Relaxed crystal structures

Pr2W2C3 (C2/m), relaxed in r2SCAN:
{"group": "C2/m", "cell": {"a": 12.398, "b": 3.421, "c": 5.95, "beta": 116.19}, "sites": [["Pr", "4i", 0.3939, 0, 0.1917], ["W", "4i", 0.1591, 0, 0.3211], ["C", "2a", 0, 0, 0], ["C", "4i", 0.2539, 0, 0.7224]]}

ErWC2 (Pnma), relaxed in r2SCAN:
{"group": "Pnma", "cell": {"a": 5.679, "b": 3.34, "c": 10.717}, "sites": [["Er", "4c", 0.0862, 0.25, 0.1374], ["W", "4c", 0.4015, 0.25, 0.8892], ["C", "4c", 0.1585, 0.25, 0.753], ["C", "4c", 0.2259, 0.25, 0.4847]]}

Ti2W2C3 (C2/m), relaxed in r2SCAN:
{"group": "C2/m", "cell": {"a": 10.061, "b": 3.037, "c": 5.248, "beta": 101.2}, "sites": [["Ti", "4i", 0.3739, 0, 0.1255], ["W", "4i", 0.129, 0, 0.3652], ["C", "2a", 0, 0, 0], ["C", "4i", 0.2518, 0, 0.7532]]}

Ti2W2C3 (R-3m), relaxed in r2SCAN:
{"group": "R-3m", "cell": {"a": 3.022, "c": 29.346}, "sites": [["Ti", "6c", 0, 0, 0.2907], ["W", "6c", 0, 0, 0.1275], ["C", "3a", 0, 0, 0], ["C", "6c", 0, 0, 0.4202]]}

Ti2W2C3 (R-3m), relaxed in r2SCAN:
{"group": "R-3m", "cell": {"a": 3.002, "c": 29.704}, "sites": [["Ti", "6c", 0, 0, 0.3757], ["W", "6c", 0, 0, 0.1265], ["C", "3a", 0, 0, 0], ["C", "6c", 0, 0, 0.2474]]}
